Relaxed structures: Mg2TaN3

In Mg2TaN3, every Ta atom was replaced by V or Nb. Each began in the structure of Mg2TaN3, and the atoms and the lattice relaxed within its symmetry.

Mg2VN3 (C2/c), unstable to distortion according to a learned potential, relaxed in PBEsol:
{"group": "C2/c", "cell": {"a": 9.28, "b": 5.968, "c": 5.443, "beta": 118.01}, "sites": [["Mg", "8f", 0.1669, 0.0835, 0.5814], ["N", "4e", 0, 0.1171, 0.75], ["N", "8f", 0.1502, 0.4348, 0.5609], ["V", "4e", 0, 0.4162, 0.75]]}

Mg2VN3 (C2/c), held on the lattice of Mg2TaN3, relaxed in r2SCAN:
{"group": "C2/c", "cell": {"a": 9.464, "b": 6.158, "c": 5.682, "beta": 117.44}, "sites": [["Mg", "8f", 0.1682, 0.0839, 0.5865], ["N", "4e", 0, 0.1241, 0.75], ["N", "8f", 0.1484, 0.4378, 0.5528], ["V", "4e", 0, 0.4173, 0.75]]}

Mg2VN3 (C2/c), held on the lattice of Mg2TaN3, relaxed in PBEsol:
{"group": "C2/c", "cell": {"a": 9.44, "b": 6.152, "c": 5.673, "beta": 117.26}, "sites": [["Mg", "8f", 0.1683, 0.0836, 0.5861], ["N", "4e", 0, 0.124, 0.75], ["N", "8f", 0.148, 0.438, 0.5535], ["V", "4e", 0, 0.4177, 0.75]]}
